Relaxed structures: I4/mmm Hf3Te2(001) on R-3c Zr3O(10-11)

9 cells of Hf3Te2(001) on 4 of Zr3O(10-11), with [100] along [10-1-2]; the film is strained by +2.2% and −1.6% in the plane and +0.0% along its normal. The learned potential PET-MAD placed the film on the substrate, for up to three pairs of terminations. DFT then relaxed up to 6 Å on each side of the interface, with the rest of the substrate held and the rest of the film rigid, and the same atoms of each slab alone.

The strained slab of I4/mmm Hf3Te2(001) alone (54 Hf and 36 Te atoms), relaxed in r2SCAN+rVV10:
90
Lattice="0 10.8607 0 -11.2873 0 0 0 0 28.8" pbc="T T F"
Te -9.23 2.258 6.797
Te -5.467 2.258 6.797
Te -1.705 2.258 6.797
Te -9.23 5.878 6.797
Te -5.467 5.878 6.797
Te -1.705 5.878 6.797
Te -9.23 9.498 6.797
Te -5.467 9.498 6.797
Te -1.705 9.498 6.797
Hf -11.111 0.448 8.111
Hf -7.349 0.448 8.111
Hf -3.586 0.448 8.111
Hf -11.111 4.068 8.111
Hf -7.349 4.068 8.111
Hf -3.586 4.068 8.111
Hf -11.111 7.688 8.111
Hf -7.349 7.688 8.111
Hf -3.586 7.688 8.111
Hf -9.23 2.258 9.822
Hf -5.467 2.258 9.822
Hf -1.705 2.258 9.822
Hf -9.23 5.878 9.822
Hf -5.467 5.878 9.822
Hf -1.705 5.878 9.822
Hf -9.23 9.498 9.822
Hf -5.467 9.498 9.822
Hf -1.705 9.498 9.822
Hf -11.111 0.448 11.541
Hf -7.349 0.448 11.541
Hf -3.586 0.448 11.541
Hf -11.111 4.068 11.541
Hf -7.349 4.068 11.541
Hf -3.586 4.068 11.541
Hf -11.111 7.688 11.541
Hf -7.349 7.688 11.541
Hf -3.586 7.688 11.541
Te -9.23 2.258 12.851
Te -5.468 2.258 12.851
Te -1.706 2.258 12.851
Te -9.23 5.878 12.851
Te -5.468 5.878 12.851
Te -1.706 5.878 12.851
Te -9.23 9.499 12.851
Te -5.468 9.499 12.851
Te -1.706 9.499 12.851
Te -11.112 0.448 15.95
Te -7.349 0.448 15.95
Te -3.587 0.448 15.95
Te -11.112 4.068 15.95
Te -7.349 4.068 15.95
Te -3.587 4.068 15.95
Te -11.112 7.688 15.95
Te -7.349 7.688 15.95
Te -3.587 7.688 15.95
Hf -9.23 2.258 17.26
Hf -5.468 2.258 17.26
Hf -1.705 2.258 17.26
Hf -9.23 5.878 17.26
Hf -5.468 5.878 17.26
Hf -1.705 5.878 17.26
Hf -9.23 9.498 17.26
Hf -5.468 9.498 17.26
Hf -1.705 9.498 17.26
Hf -11.108 0.446 18.956
Hf -7.345 0.446 18.956
Hf -3.583 0.446 18.956
Hf -11.108 4.066 18.956
Hf -7.345 4.066 18.956
Hf -3.583 4.066 18.956
Hf -11.108 7.686 18.956
Hf -7.345 7.686 18.956
Hf -3.583 7.686 18.956
Hf -9.228 2.256 20.637
Hf -5.465 2.256 20.637
Hf -1.703 2.256 20.637
Hf -9.228 5.877 20.637
Hf -5.465 5.877 20.637
Hf -1.703 5.877 20.637
Hf -9.228 9.497 20.637
Hf -5.465 9.497 20.637
Hf -1.703 9.497 20.637
Te -11.107 0.447 21.954
Te -7.344 0.447 21.954
Te -3.582 0.447 21.954
Te -11.107 4.067 21.954
Te -7.344 4.067 21.954
Te -3.582 4.067 21.954
Te -11.107 7.687 21.954
Te -7.344 7.687 21.954
Te -3.582 7.687 21.954

The interface (54 Hf, 20 O, 36 Te and 60 Zr atoms), relaxed in r2SCAN+rVV10:
170
Lattice="0 10.8607 0 -11.2873 0 0 0 0 40.96" pbc="T T F"
Zr -9.558 0.846 6.566
Zr -3.914 0.846 6.566
Zr -6.736 6.276 6.566
Zr -1.092 6.276 6.566
Zr -10.302 3.795 7.31
Zr -4.658 3.795 7.31
Zr -7.48 9.225 7.31
Zr -1.836 9.225 7.31
O -8.462 2.429 7.538
O -2.818 2.429 7.538
O -11.284 7.859 7.538
O -5.64 7.859 7.538
Zr -6.589 1.297 8.002
Zr -0.946 1.297 8.002
Zr -9.411 6.727 8.002
Zr -3.768 6.727 8.002
Zr -7.607 4.201 8.653
Zr -1.964 4.201 8.653
Zr -10.429 9.631 8.653
Zr -4.785 9.631 8.653
Zr -9.419 1.72 9.492
Zr -3.775 1.72 9.492
Zr -6.597 7.15 9.492
Zr -0.953 7.15 9.492
O -11.284 0.517 9.895
O -5.641 0.517 9.895
O -8.462 5.948 9.895
O -2.819 5.948 9.895
Zr -10.306 4.731 10.308
Zr -4.662 4.731 10.308
Zr -7.484 10.162 10.308
Zr -1.841 10.162 10.308
Zr -6.542 2.25 11.05
Zr -0.898 2.25 11.05
Zr -9.364 7.68 11.05
Zr -3.72 7.68 11.05
Zr -7.503 5.188 11.786
Zr -1.859 5.188 11.786
Zr -10.324 10.618 11.786
Zr -4.681 10.618 11.786
O -5.649 3.974 12.203
O -0.008 3.971 12.209
O -8.47 9.39 12.223
O -2.826 9.386 12.218
Zr -9.431 2.733 12.616
Zr -3.793 2.725 12.61
Zr -6.608 8.167 12.64
Zr -0.954 8.163 12.632
Zr -1.941 0.238 13.388
Zr -7.572 0.265 13.367
Zr -10.412 5.671 13.415
Zr -4.74 5.687 13.382
Zr -0.995 3.135 14.069
Zr -6.593 3.207 14.113
Zr -3.805 8.649 14.142
Zr -9.428 8.663 14.165
O -2.85 1.944 14.568
O -8.455 1.965 14.558
O -11.272 7.407 14.63
O -5.615 7.406 14.614
Zr -4.71 0.765 14.925
Zr -7.463 6.225 14.946
Zr -1.859 6.227 14.903
Zr -10.316 0.798 14.975
Zr -9.276 3.756 15.617
Zr -3.7 3.707 15.667
Zr -6.586 9.129 15.718
Zr -0.927 9.123 15.718
Zr -7.445 1.231 16.422
Zr -1.82 1.175 16.468
Zr -10.19 6.64 16.49
Zr -4.541 6.61 16.472
O -8.465 5.399 16.664
O -2.782 5.35 16.664
O -5.756 10.811 16.686
O -0.062 10.785 16.659
Zr -0.947 4.283 16.874
Zr -3.9 9.842 17.141
Zr -6.618 4.36 17.164
Zr -9.61 9.883 17.381
Te -0.553 8.111 19.114
Te -8.125 8.045 19.233
Te -8.156 0.834 19.345
Te -4.421 4.443 19.259
Te -4.401 8.032 19.315
Te -4.326 0.877 19.371
Te -0.629 0.906 19.399
Te -8.236 4.427 19.516
Te -0.543 4.481 19.587
Hf -2.465 9.854 20.634
Hf -6.245 2.642 20.681
Hf -2.539 2.69 20.726
Hf -6.287 6.264 20.668
Hf -2.495 6.301 20.674
Hf -10.005 6.358 20.738
Hf -10.031 9.878 20.687
Hf -6.253 9.886 20.652
Hf -10.018 2.597 20.813
Hf -8.11 0.798 22.383
Hf -4.376 0.795 22.378
Hf -0.668 0.833 22.392
Hf -8.11 4.476 22.423
Hf -4.403 4.491 22.362
Hf -0.635 4.491 22.442
Hf -8.125 8.11 22.362
Hf -4.386 8.086 22.357
Hf -0.63 8.092 22.35
Hf -10.024 2.655 24.096
Hf -6.262 2.655 24.096
Hf -2.499 2.655 24.096
Hf -10.024 6.275 24.096
Hf -6.262 6.275 24.096
Hf -2.499 6.275 24.096
Hf -10.024 9.895 24.096
Hf -6.262 9.895 24.096
Hf -2.499 9.895 24.096
Te -8.143 0.845 25.406
Te -4.381 0.845 25.406
Te -0.619 0.845 25.406
Te -8.143 4.465 25.406
Te -4.381 4.465 25.406
Te -0.619 4.465 25.406
Te -8.143 8.085 25.406
Te -4.381 8.085 25.406
Te -0.619 8.085 25.406
Te -10.024 2.655 28.505
Te -6.262 2.655 28.505
Te -2.5 2.655 28.505
Te -10.024 6.275 28.505
Te -6.262 6.275 28.505
Te -2.5 6.275 28.505
Te -10.024 9.895 28.505
Te -6.262 9.895 28.505
Te -2.5 9.895 28.505
Hf -8.143 0.845 29.815
Hf -4.38 0.845 29.815
Hf -0.618 0.845 29.815
Hf -8.143 4.465 29.815
Hf -4.38 4.465 29.815
Hf -0.618 4.465 29.815
Hf -8.143 8.085 29.815
Hf -4.38 8.085 29.815
Hf -0.618 8.085 29.815
Hf -10.021 2.653 31.511
Hf -6.258 2.653 31.511
Hf -2.496 2.653 31.511
Hf -10.021 6.273 31.511
Hf -6.258 6.273 31.511
Hf -2.496 6.273 31.511
Hf -10.021 9.893 31.511
Hf -6.258 9.893 31.511
Hf -2.496 9.893 31.511
Hf -8.141 0.843 33.192
Hf -4.378 0.843 33.192
Hf -0.616 0.843 33.192
Hf -8.141 4.463 33.192
Hf -4.378 4.463 33.192
Hf -0.616 4.463 33.192
Hf -8.141 8.084 33.192
Hf -4.378 8.084 33.192
Hf -0.616 8.084 33.192
Te -10.02 2.654 34.509
Te -6.257 2.654 34.509
Te -2.495 2.654 34.509
Te -10.02 6.274 34.509
Te -6.257 6.274 34.509
Te -2.495 6.274 34.509
Te -10.02 9.894 34.509
Te -6.257 9.894 34.509
Te -2.495 9.894 34.509

The interface (54 Hf, 20 O, 36 Te and 60 Zr atoms), relaxed in r2SCAN+rVV10:
170
Lattice="0 10.8607 0 -11.2873 0 0 0 0 43.2" pbc="T T F"
Zr -7.364 3.15 7.585
Zr -1.72 3.15 7.585
Zr -10.186 8.581 7.585
Zr -4.542 8.581 7.585
Zr -9.573 0.771 8.278
Zr -3.929 0.771 8.278
Zr -6.751 6.202 8.278
Zr -1.107 6.202 8.278
Zr -10.371 3.757 8.934
Zr -4.728 3.757 8.934
Zr -7.549 9.188 8.934
Zr -1.906 9.188 8.934
O -8.431 2.468 9.337
O -2.788 2.468 9.337
O -11.253 7.898 9.337
O -5.609 7.898 9.337
Zr -6.619 1.215 9.818
Zr -0.975 1.215 9.818
Zr -9.44 6.646 9.818
Zr -3.797 6.646 9.818
Zr -7.568 4.205 10.523
Zr -1.924 4.205 10.523
Zr -10.39 9.635 10.523
Zr -4.746 9.635 10.523
Zr -9.434 1.746 11.237
Zr -3.79 1.746 11.237
Zr -6.612 7.176 11.237
Zr -0.968 7.176 11.237
O -5.647 0.515 11.714
O -0.003 0.515 11.714
O -8.469 5.946 11.714
O -2.825 5.946 11.714
Zr -10.323 4.713 12.132
Zr -4.68 4.713 12.132
Zr -7.501 10.144 12.132
Zr -1.858 10.144 12.132
Zr -6.54 2.24 12.858
Zr -0.896 2.24 12.858
Zr -9.361 7.67 12.858
Zr -3.718 7.67 12.858
Zr -7.467 5.208 13.612
Zr -1.843 5.203 13.596
Zr -10.318 10.602 13.6
Zr -4.672 10.612 13.568
O -11.28 3.99 14.044
O -5.615 3.978 14.031
O -8.443 9.35 14.004
O -2.785 9.403 13.999
Zr -9.438 2.742 14.446
Zr -3.8 2.692 14.496
Zr -6.582 8.103 14.477
Zr -0.974 8.07 14.546
Zr -7.558 0.242 15.112
Zr -1.919 0.185 15.28
Zr -10.304 5.621 15.326
Zr -4.605 5.586 15.291
Zr -3.821 8.719 15.82
Zr -6.619 3.195 15.878
Zr -1.002 3.268 15.883
Zr -9.402 8.672 15.896
O -8.51 1.998 16.32
O -2.85 2.01 16.375
O -5.534 7.39 16.39
O -11.172 7.37 16.548
Zr -10.303 0.608 16.683
Zr -4.685 0.603 16.902
Zr -7.346 6.003 16.93
O -3.541 5.519 17.226
Zr -1.526 5.888 17.196
O -0.914 0.126 17.349
O -9.362 5.626 17.439
Zr -9.662 3.554 17.482
Zr -1.202 8.922 17.528
Zr -6.689 8.94 17.564
Zr -4.224 3.565 17.722
Zr -7.5 1.216 18.026
Zr -1.972 1.577 18.32
Zr -4.426 7.091 18.283
O -6.034 10.75 18.346
Zr -9.857 7.378 18.571
Te -0.397 5.478 20.222
Te -4.193 1.86 20.314
Te -7.936 5.488 20.377
Te -8.03 9.088 20.368
Te -4.171 9.107 20.392
Te -0.356 9.108 20.39
Te -0.222 1.896 20.475
Te -4.205 5.39 20.488
Te -8.045 1.981 20.609
Hf -2.285 7.286 21.641
Hf -6.074 0.062 21.723
Hf -2.276 0.083 21.66
Hf -2.249 3.627 21.678
Hf -6.063 7.304 21.697
Hf -9.809 0.03 21.834
Hf -6.065 3.662 21.82
Hf -9.834 7.263 21.796
Hf -9.849 3.772 21.852
Hf -4.154 1.843 23.408
Hf -7.91 5.507 23.442
Hf -4.147 5.478 23.434
Hf -0.461 5.5 23.414
Hf -7.905 9.094 23.434
Hf -4.165 9.109 23.414
Hf -0.445 9.09 23.424
Hf -7.936 1.857 23.492
Hf -0.432 1.86 23.451
Hf -9.817 0.053 25.148
Hf -6.055 0.053 25.148
Hf -2.292 0.053 25.148
Hf -9.817 3.673 25.148
Hf -6.055 3.673 25.148
Hf -2.292 3.673 25.148
Hf -9.817 7.293 25.148
Hf -6.055 7.293 25.148
Hf -2.292 7.293 25.148
Te -7.937 1.863 26.458
Te -4.174 1.863 26.458
Te -0.412 1.863 26.458
Te -7.937 5.483 26.458
Te -4.174 5.483 26.458
Te -0.412 5.483 26.458
Te -7.937 9.104 26.458
Te -4.174 9.104 26.458
Te -0.412 9.104 26.458
Te -9.818 0.053 29.557
Te -6.055 0.053 29.557
Te -2.293 0.053 29.557
Te -9.818 3.673 29.557
Te -6.055 3.673 29.557
Te -2.293 3.673 29.557
Te -9.818 7.293 29.557
Te -6.055 7.293 29.557
Te -2.293 7.293 29.557
Hf -7.936 1.863 30.867
Hf -4.174 1.863 30.867
Hf -0.411 1.863 30.867
Hf -7.936 5.483 30.867
Hf -4.174 5.483 30.867
Hf -0.411 5.483 30.867
Hf -7.936 9.103 30.867
Hf -4.174 9.103 30.867
Hf -0.411 9.103 30.867
Hf -9.814 0.051 32.564
Hf -6.051 0.051 32.564
Hf -2.289 0.051 32.564
Hf -9.814 3.671 32.564
Hf -6.051 3.671 32.564
Hf -2.289 3.671 32.564
Hf -9.814 7.291 32.564
Hf -6.051 7.291 32.564
Hf -2.289 7.291 32.564
Hf -7.934 1.862 34.245
Hf -4.171 1.862 34.245
Hf -0.409 1.862 34.245
Hf -7.934 5.482 34.245
Hf -4.171 5.482 34.245
Hf -0.409 5.482 34.245
Hf -7.934 9.102 34.245
Hf -4.171 9.102 34.245
Hf -0.409 9.102 34.245
Te -9.813 0.052 35.562
Te -6.05 0.052 35.562
Te -2.288 0.052 35.562
Te -9.813 3.672 35.562
Te -6.05 3.672 35.562
Te -2.288 3.672 35.562
Te -9.813 7.292 35.562
Te -6.05 7.292 35.562
Te -2.288 7.292 35.562
